Relaxed surfaces of W3Re4Ti2Mo5 (P4/mmm)

Miller indices refer to the conventional cell with roughly a = 3.1 Å, c = 21.8 Å. A slab's termination, or an adsorbate's site, needn't be the most stable one. Unless it was free, the lattice is the bulk crystal's, which may come from another functional.

A (110) slab (25 Mo, 20 Re, 10 Ti and 15 W atoms), relaxed in PBEsol:
70
Lattice="4.4041 0 0 0 21.8412 0 0 0 23.5483" pbc="T T F"
Ti 2.202 4.664 7.338
Ti 2.202 17.178 7.338
W 0 0 7.368
W 2.202 1.59 7.432
Mo 0 9.371 7.417
Mo 2.202 10.921 7.448
Mo 0 12.47 7.417
W 2.202 20.251 7.432
Re 0 3.072 7.488
Re 0 6.271 7.527
Mo 2.202 7.72 7.468
Mo 2.202 14.121 7.468
Re 0 15.57 7.527
Re 0 18.769 7.488
W 2.202 0 9.545
Mo 2.202 9.362 9.54
Mo 2.202 12.479 9.54
W 0 1.592 9.561
Re 2.202 3.133 9.582
Ti 0 4.679 9.565
Re 2.202 6.227 9.588
Mo 0 7.767 9.571
Mo 0 10.921 9.555
Mo 0 14.075 9.571
Re 2.202 15.614 9.588
Ti 0 17.162 9.565
Re 2.202 18.709 9.582
W 0 20.249 9.561
W 0 0 11.774
W 2.202 1.592 11.774
Re 0 3.128 11.774
Ti 2.202 4.681 11.774
Re 0 6.234 11.774
Mo 2.202 7.765 11.774
Mo 0 9.362 11.774
Mo 2.202 10.921 11.774
Mo 0 12.479 11.774
Mo 2.202 14.076 11.774
Re 0 15.608 11.774
Ti 2.202 17.16 11.774
Re 0 18.713 11.774
W 2.202 20.249 11.774
W 2.202 0 14.004
W 0 1.592 13.988
Re 2.202 3.133 13.966
Ti 0 4.679 13.983
Re 2.202 6.227 13.96
Mo 0 7.767 13.977
Mo 2.202 9.362 14.008
Mo 0 10.921 13.993
Mo 2.202 12.479 14.008
Mo 0 14.075 13.977
Re 2.202 15.614 13.96
Ti 0 17.162 13.983
Re 2.202 18.709 13.966
W 0 20.249 13.988
Re 0 6.271 16.021
Re 0 15.57 16.021
W 2.202 1.59 16.116
Re 0 3.072 16.061
Mo 2.202 7.72 16.081
Mo 0 9.371 16.131
Mo 2.202 10.921 16.101
Mo 0 12.47 16.131
Mo 2.202 14.121 16.081
Re 0 18.769 16.061
W 2.202 20.251 16.116
W 0 0 16.18
Ti 2.202 4.664 16.211
Ti 2.202 17.178 16.211

A (001) slab (5 Mo, 4 Re, 2 Ti and 3 W atoms), relaxed in PBEsol with the first 8 atoms held:
14
Lattice="3.1142 0 0 0 3.1142 0 0 0 35.0281" pbc="T T F"
W 0 0 12.062
W 1.557 1.557 13.663
Re 0 0 15.199
Ti 1.557 1.557 16.753
Re 0 0 18.306
Mo 1.557 1.557 19.828
Mo 0 0 21.426
Mo 1.557 1.557 22.982
Ti 1.557 1.557 7.454
Re 0 0 8.887
W 1.557 1.557 10.47
Mo 0 0 24.52
Mo 1.557 1.557 26.174
Re 0 0 27.476

A (107) slab (25 Mo, 20 Re, 10 Ti and 15 W atoms), relaxed in PBEsol:
70
Lattice="3.1142 0 0 0 30.8585 0 0 0 23.6146" pbc="T T F"
Mo 0 2.278 7.432
Ti 1.557 8.806 7.369
W 1.557 13.251 7.428
W 0 15.484 7.406
Ti 1.557 22.032 7.404
Mo 0 28.663 7.434
Mo 1.557 0.054 7.49
Mo 1.557 4.49 7.486
Re 0 11.058 7.513
W 1.557 17.721 7.501
Mo 1.557 26.456 7.456
Re 0 6.586 7.555
Re 0 19.837 7.551
Re 0 24.284 7.594
Mo 0 0.04 9.553
Mo 1.557 2.277 9.586
Re 0 4.44 9.612
Ti 1.557 6.65 9.611
Re 0 8.831 9.6
W 1.557 11.01 9.569
W 0 13.267 9.577
W 1.557 15.493 9.605
Re 0 17.672 9.628
Ti 1.557 19.878 9.631
Re 0 22.055 9.636
Mo 1.557 24.219 9.612
Mo 0 26.486 9.583
Mo 1.557 28.685 9.57
Mo 1.557 0.073 11.787
Re 0 2.245 11.781
Ti 1.557 4.444 11.795
Re 0 6.642 11.815
W 1.557 8.828 11.795
W 0 11.059 11.807
W 1.557 13.29 11.82
Re 0 15.476 11.8
Ti 1.557 17.674 11.82
Re 0 19.873 11.834
Mo 1.557 22.045 11.827
Mo 0 24.282 11.834
Mo 1.557 26.488 11.807
Mo 0 28.694 11.781
Re 0 0.063 13.979
Ti 1.557 2.24 13.984
Re 0 4.446 13.986
W 1.557 6.625 14.01
W 0 8.851 14.038
W 1.557 11.107 14.046
Re 0 13.287 14.015
Ti 1.557 15.468 14.004
Re 0 17.678 14.002
Mo 1.557 19.841 14.029
Mo 1.557 24.291 14.044
Mo 0 26.49 14.031
Mo 1.557 28.758 14.003
Mo 0 22.077 14.061
Re 0 28.693 16.02
Re 0 2.281 16.063
W 1.557 4.397 16.114
Re 0 11.06 16.102
Re 0 15.532 16.06
Mo 1.557 17.628 16.128
Mo 1.557 22.063 16.125
Ti 1.557 0.086 16.211
W 0 6.634 16.209
W 1.557 8.867 16.186
Ti 1.557 13.312 16.246
Mo 0 19.84 16.182
Mo 0 24.314 16.181
Mo 1.557 26.52 16.159

A (111) slab (25 Mo, 20 Re, 10 Ti and 15 W atoms), relaxed in PBEsol with the first 26 atoms held:
70
Lattice="4.4041 0 0 2.2021 21.9519 0 0 0 25.5345" pbc="T T F"
Ti 4.404 4.005 10.811
Re 2.202 5.551 10.966
Mo 4.404 7.064 11.119
Mo 2.202 8.654 11.279
Mo 4.404 10.203 11.435
Mo 2.202 11.751 11.592
Mo 4.404 13.341 11.752
Re 2.202 14.855 11.905
Ti 4.404 16.4 12.06
Re 2.202 17.947 12.216
W 4.404 19.475 12.37
W 2.202 21.068 12.531
W 2.202 0.709 12.692
Re 4.404 2.238 12.846
Ti 2.202 3.784 13.002
Re 4.404 5.33 13.157
Mo 2.202 6.843 13.31
Mo 4.404 8.433 13.47
Mo 2.202 9.982 13.626
Mo 4.404 11.53 13.783
Mo 2.202 13.121 13.943
Re 4.404 14.634 14.095
Ti 2.202 16.179 14.251
Re 4.404 17.726 14.407
W 2.202 19.254 14.561
W 4.404 20.847 14.722
Mo 4.404 13.986 7.533
Ti 4.404 16.956 7.665
Re 2.202 15.315 7.753
Re 2.202 18.472 7.957
W 4.404 19.956 8.052
W 2.202 21.521 8.141
W 2.202 1.145 8.368
Re 4.404 2.607 8.576
Ti 2.202 4.208 8.577
Re 4.404 5.798 8.929
Mo 2.202 7.245 9.025
Mo 4.404 8.911 9.167
Mo 2.202 10.437 9.339
Mo 4.404 12.013 9.382
Mo 2.202 13.531 9.543
Re 4.404 15.111 9.736
Ti 2.202 16.643 9.887
Re 4.404 18.189 10.038
W 2.202 19.718 10.177
W 4.404 21.307 10.315
W 4.404 0.933 10.493
Re 2.202 2.468 10.665
W 4.404 0.472 14.888
Re 2.202 2.009 15.021
Ti 4.404 3.532 15.195
Re 2.202 5.077 15.328
Mo 4.404 6.592 15.503
Mo 2.202 8.2 15.698
Mo 4.404 9.756 15.83
Mo 2.202 11.338 16.074
Mo 4.404 12.88 16.122
Re 2.202 14.36 16.127
Ti 4.404 15.965 16.46
Re 2.202 17.575 16.482
W 4.404 19.044 16.681
W 2.202 20.613 16.898
W 2.202 0.256 16.999
Re 4.404 1.734 17.098
Ti 2.202 3.305 17.42
Re 4.404 4.896 17.386
Mo 2.202 6.328 17.603
Mo 4.404 7.912 17.783
Mo 2.202 9.446 17.886
Mo 4.404 10.934 17.986

A (112) slab (25 Mo, 20 Re, 10 Ti and 15 W atoms), relaxed in PBEsol:
70
Lattice="4.4041 0 0 0 22.2808 0 0 0 26.4446" pbc="T T F"
Mo 0 13.56 7.571
Re 2.202 14.862 7.921
Ti 0 16.486 7.994
Re 2.202 17.95 8.429
W 0 19.412 8.661
Mo 0 8.459 8.794
W 2.202 20.962 8.891
Mo 2.202 9.918 9.019
Mo 0 11.443 9.228
W 0 0.23 9.264
Mo 2.202 12.905 9.52
Re 2.202 1.665 9.604
Ti 0 3.276 9.782
Re 0 14.463 9.879
Ti 2.202 15.956 10.187
Re 2.202 4.839 10.284
Mo 0 6.3 10.427
Re 0 17.479 10.484
Mo 2.202 7.828 10.608
W 2.202 18.984 10.758
W 0 20.549 11.038
Mo 0 9.392 11.054
Mo 2.202 10.896 11.362
W 2.202 22.102 11.356
Re 0 1.326 11.666
Mo 0 12.492 11.687
Ti 2.202 2.844 11.949
Re 2.202 13.973 12.007
Re 0 4.345 12.273
Ti 0 15.501 12.345
Mo 2.202 5.851 12.578
Re 2.202 17.033 12.633
Mo 0 7.422 12.85
W 0 18.544 12.922
Mo 2.202 8.964 13.222
W 2.202 20.104 13.222
W 0 21.665 13.523
Mo 0 10.506 13.594
Re 2.202 0.895 13.811
Mo 2.202 12.077 13.866
Ti 0 2.428 14.1
Re 0 13.583 14.172
Re 2.202 3.955 14.437
Ti 2.202 15.084 14.496
Mo 0 5.436 14.757
Re 0 16.603 14.779
Mo 2.202 7.032 15.082
W 2.202 18.107 15.088
Mo 0 8.536 15.39
W 0 19.66 15.407
W 2.202 21.225 15.687
Mo 2.202 10.1 15.836
Re 0 0.449 15.961
Mo 0 11.628 16.018
Re 2.202 13.089 16.161
Ti 2.202 1.972 16.257
Re 0 3.465 16.566
Ti 0 14.652 16.662
Re 2.202 16.263 16.84
Mo 2.202 5.023 16.924
Mo 0 6.485 17.217
W 0 17.698 17.181
Mo 2.202 8.01 17.425
W 2.202 19.247 17.554
Mo 0 9.469 17.65
W 0 20.796 17.783
Re 2.202 22.259 18.016
Ti 0 1.442 18.451
Re 2.202 3.066 18.523
Mo 0 4.368 18.874

A (217) slab (45 Mo, 36 Re, 18 Ti and 27 W atoms), relaxed in PBEsol:
126
Lattice="6.9635 0 0 1.3927 23.9182 0 0 0 24.9476" pbc="T T F"
W 5.531 4.496 7.496
W 0.605 6.232 7.522
Ti 4.834 9.655 7.467
Mo 4.146 14.741 7.538
Mo 6.225 16.444 7.538
Mo 1.379 18.202 7.531
Mo 3.424 19.938 7.545
Ti 7.627 23.309 7.484
Re 1.378 1.131 7.621
W 3.443 2.717 7.551
Re 2.715 7.855 7.577
Re 6.936 11.418 7.645
Mo 2.042 12.976 7.552
Re 5.515 21.524 7.638
W 0.697 3.365 8.637
W 2.77 5.073 8.582
W 4.851 6.847 8.611
Ti 2.094 10.218 8.633
Mo 1.362 15.322 8.597
Mo 3.457 17.054 8.623
Mo 5.543 18.743 8.594
Mo 7.642 20.516 8.64
Ti 4.883 23.884 8.648
Re 5.562 1.678 8.669
Re 6.922 8.528 8.66
Re 4.157 11.939 8.673
Mo 6.254 13.611 8.664
Re 2.754 22.184 8.694
Ti 0.713 0.565 9.94
W 4.899 3.95 9.924
W 6.98 5.69 9.914
W 2.106 7.431 9.917
Re 4.19 9.132 9.925
Ti 6.276 10.823 9.935
Re 1.423 12.522 9.946
Mo 3.507 14.21 9.91
Mo 5.596 15.961 9.891
Mo 7.685 17.657 9.896
Mo 2.811 19.361 9.908
Mo 4.896 21.104 9.947
Re 6.986 22.791 9.946
Re 2.814 2.255 9.953
Ti 4.891 1.124 11.204
Re 6.976 2.834 11.198
W 2.111 4.517 11.195
W 4.192 6.255 11.173
W 6.276 7.997 11.186
Re 1.409 9.681 11.197
Ti 3.491 11.386 11.196
Re 5.577 13.101 11.194
Mo 7.681 14.771 11.191
Mo 2.799 16.51 11.161
Mo 4.894 18.218 11.181
Mo 6.986 19.927 11.18
Mo 2.102 21.662 11.204
Re 4.204 23.337 11.213
Ti 2.089 1.681 12.48
Re 4.18 3.383 12.477
W 6.264 5.067 12.493
W 1.393 6.812 12.474
W 3.485 8.557 12.455
Re 5.569 10.241 12.471
Ti 0.697 11.943 12.467
Re 2.783 13.649 12.47
Mo 4.869 15.321 12.473
Mo 6.964 17.076 12.454
Mo 2.089 18.771 12.474
Mo 4.178 20.466 12.494
Mo 6.272 22.221 12.475
Re 1.395 23.893 12.478
Re 2.772 10.79 13.749
Ti 4.858 12.499 13.743
Re 6.937 14.205 13.734
Mo 2.076 15.88 13.744
Re 4.172 0.523 13.753
Ti 6.258 2.238 13.752
Re 1.376 3.943 13.75
W 3.473 5.627 13.762
W 5.557 7.369 13.775
W 0.675 9.107 13.753
Mo 4.156 17.615 13.768
Mo 6.247 19.324 13.767
Mo 1.38 21.032 13.787
Mo 3.461 22.771 13.756
Re 1.363 1.102 15.002
Ti 3.473 2.801 15.013
Re 5.559 4.492 15.023
W 0.68 6.193 15.031
W 2.769 7.934 15.034
W 4.85 9.673 15.024
Re 6.935 11.369 14.995
Ti 2.073 13.059 15.007
Re 4.155 14.751 15.002
Mo 6.245 16.438 15
Mo 1.367 18.181 15.04
Mo 7.635 23.332 15.038
Mo 3.456 19.885 15.052
Mo 5.546 21.582 15.056
Mo 3.495 0.013 16.283
Re 5.592 1.685 16.274
Ti 0.691 3.406 16.314
Re 2.827 5.096 16.287
W 4.898 6.777 16.336
W 2.088 10.259 16.311
Re 4.187 11.946 16.279
Ti 6.258 13.658 16.3
Re 1.424 15.358 16.253
Mo 3.5 17.026 16.307
Mo 7.685 20.488 16.325
W 6.979 8.551 16.366
Mo 5.599 18.799 16.354
Mo 2.817 22.22 16.35
Re 2.813 2.206 17.303
Re 1.407 12.493 17.326
Re 5.626 16.018 17.309
Mo 0.743 0.648 17.395
Re 7.034 5.768 17.371
W 2.18 7.392 17.425
W 6.306 10.906 17.397
Mo 7.717 17.605 17.403
Mo 2.799 19.34 17.416
Mo 4.916 21.098 17.409
Mo 6.996 22.801 17.41
Ti 4.915 3.969 17.481
W 4.218 9.128 17.451
Ti 3.515 14.233 17.463

A (1 1 14) slab (45 Mo, 36 Re, 18 Ti and 27 W atoms), relaxed in PBEsol:
126
Lattice="4.4041 0 0 0 37.7818 0 0 0 24.9908" pbc="T T F"
Ti 0 4.404 7.463
W 0 9.892 7.518
W 0 12.593 7.535
Ti 0 20.589 7.519
Mo 0 28.791 7.52
Mo 0 31.534 7.523
Mo 0 34.198 7.544
Re 0 7.219 7.585
W 0 15.277 7.628
Mo 0 26.024 7.553
Mo 0 36.9 7.586
Re 0 1.701 7.65
Re 0 17.88 7.693
Re 0 23.354 7.663
W 2.202 8.096 8.596
W 2.202 10.833 8.616
Mo 2.202 24.24 8.623
Mo 2.202 26.981 8.609
Mo 2.202 29.704 8.617
Mo 2.202 32.403 8.593
Re 2.202 0.009 8.674
Ti 2.202 2.705 8.656
Re 2.202 5.387 8.673
W 2.202 13.571 8.705
Re 2.202 16.211 8.712
Ti 2.202 18.893 8.719
Re 2.202 21.562 8.735
Mo 2.202 35.149 8.678
Re 0 3.634 9.938
W 0 6.313 9.908
W 0 9.064 9.927
Mo 0 25.254 9.92
Mo 0 27.965 9.892
Mo 0 30.668 9.873
Mo 0 33.391 9.919
Ti 0 0.954 9.965
W 0 11.791 9.962
Re 0 14.469 10
Ti 0 17.146 10.006
Re 0 19.825 9.992
Mo 0 22.484 9.955
Re 0 36.059 9.952
Mo 2.202 28.85 11.138
Re 2.202 1.85 11.226
W 2.202 4.527 11.191
W 2.202 7.253 11.191
W 2.202 9.981 11.221
Re 2.202 12.66 11.227
Mo 2.202 20.711 11.249
Mo 2.202 23.446 11.219
Mo 2.202 26.147 11.181
Mo 2.202 31.579 11.181
Re 2.202 34.248 11.181
Ti 2.202 36.936 11.215
Ti 2.202 15.352 11.262
Re 2.202 18.048 11.282
Mo 0 27.038 12.45
Re 0 32.433 12.449
Re 0 0.03 12.492
W 0 2.719 12.475
W 0 5.439 12.495
W 0 8.159 12.515
Re 0 10.848 12.499
Ti 0 13.535 12.521
Re 0 16.227 12.542
Mo 0 18.9 12.516
Mo 0 21.621 12.541
Mo 0 24.33 12.495
Mo 0 29.759 12.474
Ti 0 35.124 12.47
Mo 2.202 27.949 13.742
Re 2.202 30.611 13.709
Ti 2.202 33.308 13.729
W 2.202 0.896 13.769
W 2.202 3.624 13.799
W 2.202 6.351 13.799
Re 2.202 9.028 13.765
Ti 2.202 11.723 13.776
Re 2.202 14.411 13.81
Mo 2.202 17.081 13.81
Mo 2.202 22.512 13.81
Mo 2.202 25.213 13.772
Re 2.202 36 13.764
Mo 2.202 19.81 13.853
Ti 0 9.924 15.026
Re 0 12.6 15.039
Mo 0 26.176 15.035
Re 0 28.834 14.999
Ti 0 31.514 14.984
Re 0 34.191 14.99
W 0 36.868 15.029
W 0 1.814 15.064
W 0 4.565 15.083
Re 0 7.244 15.053
Mo 0 15.268 15.071
Mo 0 17.992 15.117
Mo 0 20.695 15.099
Mo 0 23.405 15.071
Re 2.202 5.491 16.318
Ti 2.202 8.173 16.335
Re 2.202 10.869 16.317
Mo 2.202 13.511 16.313
Re 2.202 27.097 16.255
Ti 2.202 29.767 16.272
Re 2.202 32.448 16.279
W 2.202 35.088 16.286
W 2.202 0.044 16.375
W 2.202 2.781 16.395
Mo 2.202 16.256 16.398
Mo 2.202 18.955 16.374
Mo 2.202 21.679 16.382
Mo 2.202 24.42 16.368
Re 0 9.177 17.341
Re 0 25.306 17.328
Re 0 30.78 17.298
Re 0 3.658 17.406
Mo 0 11.76 17.404
Mo 0 14.461 17.447
Mo 0 22.635 17.438
W 0 33.383 17.363
W 0 0.985 17.473
Ti 0 6.474 17.528
Mo 0 17.126 17.468
Mo 0 19.868 17.471
Ti 0 28.07 17.472
W 0 36.066 17.456

A (113) slab (25 Mo, 20 Re, 10 Ti and 15 W atoms), relaxed in PBEsol with the first 26 atoms held:
70
Lattice="4.4041 0 0 2.2021 22.8184 0 0 0 25.1151" pbc="T T F"
W 2.202 19.373 10.658
Re 4.404 4.702 10.822
Mo 4.404 12.835 10.981
W 4.404 20.906 11.122
Mo 2.202 6.158 11.263
Re 2.202 14.291 11.422
W 2.202 22.438 11.586
Mo 4.404 7.688 11.725
Ti 4.404 15.778 11.871
Re 2.202 1.09 12.03
Mo 2.202 9.178 12.176
Re 2.202 17.265 12.321
Ti 4.404 2.578 12.48
Mo 4.404 10.668 12.626
W 4.404 18.736 12.766
Re 2.202 4.065 12.93
Mo 2.202 12.197 13.089
W 2.202 20.268 13.23
Mo 4.404 5.521 13.37
Re 4.404 13.653 13.53
W 4.404 21.801 13.693
Mo 2.202 7.051 13.833
Ti 2.202 15.14 13.979
Re 4.404 0.453 14.138
Mo 4.404 8.54 14.284
Re 4.404 16.628 14.429
W 4.404 1.074 7.566
Mo 4.404 9.072 7.699
Ti 4.404 17.108 7.815
Re 2.202 2.36 7.997
Mo 2.202 10.503 8.105
Ti 4.404 3.938 8.284
Re 2.202 18.646 8.277
Mo 4.404 12.033 8.513
W 4.404 20.048 8.642
Re 2.202 5.383 8.875
Mo 2.202 13.521 8.946
W 2.202 21.598 8.984
Mo 4.404 6.849 9.176
W 2.202 0.232 9.417
Re 4.404 14.928 9.383
Mo 2.202 8.318 9.535
Ti 2.202 16.39 9.687
Re 4.404 1.748 9.947
Mo 4.404 9.823 10.049
Re 4.404 17.897 10.214
Ti 2.202 3.221 10.379
Mo 2.202 11.307 10.49
Ti 2.202 1.936 14.571
Mo 2.202 10.02 14.753
W 2.202 18.097 14.873
Re 4.404 3.405 15.014
Mo 4.404 11.56 15.191
Mo 2.202 4.918 15.505
W 4.404 19.654 15.456
Re 2.202 13.054 15.645
W 2.202 21.131 15.782
Mo 4.404 6.362 15.941
Ti 4.404 14.482 16.119
Re 4.404 22.597 16.119
Mo 2.202 7.883 16.309
Re 2.202 15.976 16.408
Ti 4.404 1.218 16.655
Mo 4.404 9.298 16.748
Re 2.202 2.826 16.925
W 4.404 17.392 16.861
Mo 2.202 10.925 17.125
W 2.202 18.867 17.253
Mo 4.404 4.089 17.394
Re 4.404 12.158 17.524
